Relaxed crystal structures

NiAu2GeO4 (P2/m), relaxed in r2SCAN+U:
{"group": "P2/m", "cell": {"a": 5.226, "b": 2.977, "c": 6.428, "beta": 107.55}, "sites": [["Ni", "1a", 0, 0, 0], ["Au", "1f", 0, 0.5, 0.5], ["Au", "1g", 0.5, 0, 0.5], ["Ge", "1e", 0.5, 0.5, 0], ["O", "2m", 0.4096, 0, 0.161], ["O", "2n", 0.1369, 0.5, 0.8411]]}
